Relaxed structures: Fm-3m PbF2(111) on P63/mmc WS2(0001)

4 cells of PbF2(111) on 7 of WS2(0001), with [1-10] along [5-4-10]; the film is strained by +0.5% and +0.5% in the plane and −0.5% along its normal. The learned potential PET-MAD placed the film on the substrate, for up to three pairs of terminations. DFT then relaxed up to 6 Å on each side of the interface, with the rest of the substrate held and the rest of the film rigid, and the same atoms of each slab alone.

The interface (48 F, 24 Pb, 56 S and 28 W atoms), relaxed in r2SCAN+rVV10:
156
Lattice="-1.5837 8.2292 0 -6.3348 -5.4861 0 0 0 56" pbc="T T F"
S -6.334 -1.83 6.664
S -3.166 -1.83 6.664
S -4.75 0.913 6.664
S -1.583 0.913 6.664
S -6.334 3.656 6.664
S -3.166 3.656 6.664
S -1.583 6.4 6.664
W -6.335 -3.659 8.226
W -4.752 -0.916 8.226
W -1.584 -0.916 8.226
W -6.335 1.827 8.226
W -3.168 1.827 8.226
W -4.752 4.57 8.226
W -1.584 4.57 8.226
S -6.335 -1.829 9.788
S -3.167 -1.829 9.788
S -4.751 0.914 9.788
S -1.584 0.914 9.788
S -6.335 3.657 9.788
S -3.167 3.657 9.788
S -1.584 6.4 9.788
S -6.335 -3.657 12.841
S -4.751 -0.914 12.841
S -1.584 -0.914 12.841
S -6.335 1.829 12.841
S -3.167 1.829 12.841
S -4.751 4.572 12.841
S -1.584 4.572 12.841
W -6.335 -1.829 14.402
W -3.167 -1.829 14.402
W -4.751 0.914 14.402
W -1.584 0.914 14.402
W -6.335 3.657 14.402
W -3.167 3.657 14.402
W -1.584 6.401 14.402
S -6.335 -3.657 15.964
S -4.751 -0.914 15.964
S -1.584 -0.914 15.964
S -6.335 1.829 15.964
S -3.167 1.829 15.964
S -4.751 4.572 15.964
S -1.584 4.572 15.964
S -6.335 -1.829 19.05
S -3.167 -1.829 19.05
S -4.751 0.914 19.05
S -1.584 0.914 19.05
S -6.335 3.657 19.05
S -3.167 3.657 19.05
S -1.584 6.401 19.05
W -6.335 -3.657 20.612
W -4.751 -0.914 20.612
W -1.584 -0.914 20.612
W -6.335 1.829 20.612
W -3.167 1.829 20.612
W -4.751 4.572 20.612
W -1.584 4.572 20.612
S -6.335 -1.829 22.174
S -3.167 -1.829 22.174
S -4.751 0.914 22.174
S -1.584 0.914 22.174
S -6.335 3.657 22.174
S -3.167 3.657 22.174
S -1.584 6.401 22.174
S -6.342 -3.673 25.263
S -4.765 -0.924 25.26
S -1.586 -0.924 25.264
S -6.344 1.813 25.269
S -3.177 1.816 25.268
S -4.757 4.556 25.258
S -1.592 4.563 25.267
W -6.343 -1.845 26.826
W -3.177 -1.839 26.817
W -4.762 0.898 26.832
W -1.591 0.9 26.83
W -6.34 3.643 26.827
W -3.174 3.647 26.828
W -1.592 6.389 26.837
S -6.336 -3.673 28.388
S -4.763 -0.935 28.385
S -1.599 -0.925 28.391
S -6.341 1.817 28.403
S -3.176 1.817 28.391
S -4.756 4.567 28.382
S -1.591 4.56 28.396
F -1.19 2.57 31.195
F -1.942 6.661 31.188
F -4.293 -0.14 31.272
F -5.137 3.913 31.318
Pb -5.909 -4.763 31.813
Pb -2.731 -2.003 31.814
Pb -6.704 -0.632 31.804
Pb -3.529 2.114 31.838
F -5.119 -2.467 32.692
F -1.923 0.26 32.716
F -5.944 1.636 32.722
F -2.702 4.427 32.707
F -5.908 -4.749 34.242
F -2.74 -2.009 34.223
F -6.694 -0.647 34.24
F -3.521 2.108 34.27
Pb -5.114 -2.467 35.136
Pb -1.945 0.28 35.157
Pb -5.903 1.647 35.151
Pb -2.729 4.394 35.152
F -4.317 -0.178 35.995
F -1.15 2.565 35.995
F -5.109 3.937 35.995
F -1.942 6.68 35.995
F -5.109 -2.463 37.702
F -1.942 0.28 37.702
F -5.901 1.651 37.702
F -2.734 4.394 37.702
Pb -4.315 -0.18 38.54
Pb -1.148 2.563 38.54
Pb -5.107 3.935 38.54
Pb -1.939 6.678 38.54
F -5.901 -4.75 39.38
F -2.734 -2.007 39.38
F -6.693 -0.635 39.38
F -3.526 2.108 39.38
F -4.317 -0.178 41.087
F -1.15 2.566 41.087
F -5.109 3.937 41.087
F -1.942 6.68 41.087
Pb -5.899 -4.752 41.925
Pb -2.731 -2.009 41.925
Pb -6.691 -0.637 41.925
Pb -3.523 2.106 41.925
F -5.109 -2.464 42.764
F -1.942 0.279 42.764
F -5.901 1.651 42.764
F -2.734 4.394 42.764
F -5.901 -4.749 44.471
F -2.734 -2.006 44.471
F -6.693 -0.635 44.471
F -3.526 2.108 44.471
Pb -5.111 -2.464 45.329
Pb -1.944 0.279 45.329
Pb -5.903 1.651 45.329
Pb -2.735 4.394 45.329
F -4.317 -0.176 46.251
F -1.149 2.567 46.251
F -5.109 3.938 46.251
F -1.941 6.681 46.251
F -5.11 -2.456 47.779
F -1.942 0.287 47.779
F -5.902 1.658 47.779
F -2.734 4.401 47.779
Pb -4.318 -0.177 48.696
Pb -1.151 2.566 48.696
Pb -5.11 3.937 48.696
Pb -1.943 6.681 48.696
F -5.899 -4.739 49.332
F -2.731 -1.996 49.332
F -6.691 -0.624 49.332
F -3.523 2.119 49.332

The strained slab of Fm-3m PbF2(111) alone (48 F and 24 Pb atoms), relaxed in r2SCAN+rVV10:
72
Lattice="-1.5837 8.2292 0 -6.3348 -5.4861 0 0 0 32" pbc="T T F"
F -4.322 -0.191 6.949
F -1.154 2.551 6.95
F -1.947 6.675 6.944
F -5.113 3.92 6.953
Pb -5.908 -4.761 7.579
Pb -2.741 -2.019 7.565
Pb -6.702 -0.643 7.565
Pb -3.533 2.093 7.574
F -5.116 -2.469 8.462
F -1.949 0.269 8.467
F -5.906 1.644 8.469
F -2.74 4.387 8.463
F -5.903 -4.753 10.002
F -2.735 -2.017 9.989
F -6.703 -0.642 9.99
F -3.531 2.087 10
Pb -5.11 -2.463 10.908
Pb -1.943 0.268 10.912
Pb -5.908 1.644 10.913
Pb -2.74 4.388 10.909
F -4.319 -0.179 11.757
F -1.151 2.564 11.757
F -5.11 3.935 11.757
F -1.943 6.678 11.757
F -5.11 -2.465 13.465
F -1.943 0.278 13.465
F -5.902 1.65 13.465
F -2.735 4.393 13.465
Pb -4.316 -0.181 14.302
Pb -1.149 2.562 14.302
Pb -5.108 3.933 14.302
Pb -1.941 6.676 14.302
F -5.902 -4.751 15.142
F -2.735 -2.008 15.142
F -6.694 -0.636 15.142
F -3.527 2.107 15.142
F -4.319 -0.179 16.849
F -1.151 2.564 16.849
F -5.11 3.936 16.849
F -1.943 6.679 16.849
Pb -5.9 -4.753 17.687
Pb -2.733 -2.01 17.687
Pb -6.692 -0.639 17.687
Pb -3.524 2.105 17.687
F -5.11 -2.465 18.526
F -1.943 0.278 18.526
F -5.902 1.65 18.526
F -2.735 4.393 18.526
F -5.902 -4.75 20.233
F -2.735 -2.007 20.233
F -6.694 -0.636 20.233
F -3.527 2.107 20.233
Pb -5.112 -2.465 21.091
Pb -1.945 0.278 21.091
Pb -5.904 1.65 21.091
Pb -2.736 4.393 21.091
F -4.318 -0.177 22.013
F -1.151 2.566 22.013
F -5.11 3.937 22.013
F -1.942 6.68 22.013
F -5.111 -2.458 23.542
F -1.944 0.286 23.542
F -5.903 1.657 23.542
F -2.735 4.4 23.542
Pb -4.319 -0.178 24.458
Pb -1.152 2.565 24.458
Pb -5.111 3.936 24.458
Pb -1.944 6.679 24.458
F -5.9 -4.74 25.094
F -2.733 -1.997 25.094
F -6.692 -0.625 25.094
F -3.524 2.118 25.094
